Relaxed structures: SrSnO3/Ba0.5Pb0.5ZrO3 on SrSnO3(001)

Each layer is strained to the substrate's lattice, and an alloy is one ordered cell. In a superlattice, the layers' middles were held while the interfaces relaxed.

Bulk Ba0.5Pb0.5ZrO3, strained in its (001) plane, started from a⁻a⁻c⁺ tilts (Ba0.5Pb0.5ZrO3), relaxed in r2SCAN:
{"group": "P2_1/m", "cell": {"a": 5.723, "b": 8.577, "c": 5.723, "beta": 90.0}, "sites": [["Ba", "2e", 0.489, 0.25, 0.0111], ["O", "2e", 0.0207, 0.75, 0.0394], ["O", "2e", 0.4603, 0.75, 0.4795], ["O", "4f", 0.2073, 0.0268, 0.2927], ["O", "4f", 0.2937, 0.0001, 0.7937], ["Pb", "2e", 0.0206, 0.75, 0.4793], ["Zr", "2a", 0, 0, 0], ["Zr", "2d", 0.5, 0, 0.5]]}

Bulk Ba0.5Pb0.5ZrO3, strained in its (001) plane, started from a⁻a⁻c⁻ tilts (Ba0.5Pb0.5ZrO3), relaxed in r2SCAN:
{"group": "P2/c", "cell": {"a": 5.723, "b": 5.723, "c": 8.573, "beta": 90.25}, "sites": [["Ba", "2e", 0, 0.4974, 0.25], ["O", "2e", 0, 0.0123, 0.75], ["O", "2f", 0.5, 0.4695, 0.75], ["O", "4g", 0.2016, 0.2988, 0.0051], ["O", "4g", 0.3001, 0.2001, 0.4922], ["Pb", "2f", 0.5, 0.0204, 0.75], ["Zr", "2a", 0, 0, 0], ["Zr", "2b", 0.5, 0.5, 0]]}

A superlattice of the two layers (5 Ba, 72 O, 6 Pb, 13 Sn, 13 Sr and 11 Zr atoms), relaxed in r2SCAN:
120
Lattice="5.723 0 0 0 5.723 0 0 -0.1027 49.866" pbc="T T T"
Zr 5.719 0.032 0.025
Sn 2.88 2.883 0.032
O 4.093 1.253 0.154
O 4.501 4.078 0.21
Ba 2.875 0.007 2.121
O 2.599 2.895 2.134
Pb 0.069 3.014 2.182
O 0.143 5.565 2.167
O 4.514 1.646 4.182
O 4.013 4.521 4.213
Zr 5.718 0.004 4.287
O 1.694 1.12 4.349
Zr 2.836 2.849 4.278
O 1.106 3.958 4.381
O 3.015 2.858 6.422
Pb 5.616 2.972 6.437
O 5.641 5.554 6.433
Ba 2.85 5.708 6.426
O 1.145 1.681 8.506
O 1.71 4.532 8.529
O 4.013 1.116 8.616
Zr 2.861 2.824 8.573
O 4.578 3.968 8.64
Zr 0 5.686 8.573
Pb 0.117 2.815 10.716
O 2.687 2.815 10.716
O 0.07 5.676 10.716
Ba 2.876 5.676 10.716
O 4.578 1.662 12.792
O 4.013 4.513 12.816
O 1.71 1.098 12.902
Zr 2.861 2.805 12.859
O 1.145 3.949 12.926
Zr 0 5.667 12.859
O 3.036 2.796 15.002
Pb 5.606 2.796 15.002
Ba 2.847 5.658 15.002
O 5.653 5.658 15.002
O 1.167 1.624 17.078
O 1.712 4.492 17.096
Zr 0 5.657 17.142
O 4.023 1.082 17.214
Zr 2.861 2.794 17.15
O 4.584 3.928 17.174
O 2.677 2.816 19.297
Pb 0.108 2.907 19.279
O 0.073 5.496 19.298
Ba 2.868 5.669 19.312
O 4.58 1.641 21.216
Zr 2.873 2.781 21.439
Zr 5.708 5.644 21.44
O 1.141 3.924 21.524
O 3.963 4.523 21.456
O 1.715 1.051 21.581
O 5.479 0.002 23.54
O 3.12 2.674 23.542
Pb 5.68 2.71 23.537
Sr 2.883 5.668 23.555
O 1.198 1.551 25.389
O 1.676 4.425 25.351
Sn 2.85 2.745 25.584
Sn 0.008 5.599 25.581
O 4.071 1.1 25.831
O 4.502 3.97 25.793
O 0.352 -0.052 27.611
Sr 5.694 2.599 27.605
O 2.506 2.838 27.612
Sr 2.88 5.466 27.614
O 4.099 1.133 29.354
O 4.486 3.992 29.359
Sn 2.864 2.756 29.639
Sn 5.718 5.614 29.639
O 1.238 1.514 29.904
O 1.622 4.376 29.918
Sr 2.83 0.046 31.664
O 3.241 2.678 31.662
Sr 0.032 2.907 31.661
O 5.342 5.545 31.662
O 1.244 1.513 33.401
O 1.618 4.375 33.401
Sn 2.861 2.759 33.687
Sn 0 5.62 33.687
O 4.105 1.143 33.973
O 4.479 4.005 33.973
O 0.384 -0.027 35.709
Sr 5.692 2.607 35.709
O 2.477 2.835 35.709
Sr 2.893 5.469 35.709
O 4.105 1.143 37.446
O 4.479 4.005 37.446
Sn 2.861 2.759 37.732
Sn 0 5.62 37.732
O 1.244 1.513 38.018
O 1.618 4.375 38.018
Sr 2.83 0.049 39.754
O 3.246 2.683 39.754
Sr 0.031 2.91 39.754
O 5.339 5.544 39.754
O 1.244 1.513 41.487
O 1.619 4.374 41.49
Sn 2.862 2.757 41.777
Sn 0.001 5.62 41.774
O 4.105 1.14 42.06
O 4.482 4.002 42.062
O 0.384 -0.023 43.794
Sr 5.694 2.605 43.802
O 2.482 2.83 43.798
Sr 2.894 5.465 43.8
O 4.489 3.993 45.545
O 4.097 1.129 45.553
Sn 2.86 2.757 45.823
Sn 0.007 5.615 45.812
O 1.235 1.521 46.104
O 1.632 4.385 46.09
Sr 2.856 0.04 47.834
O 3.21 2.704 47.841
O 5.412 5.552 47.836
Sr 0.027 2.895 47.865
O 1.284 1.518 49.699
O 1.642 4.377 49.667
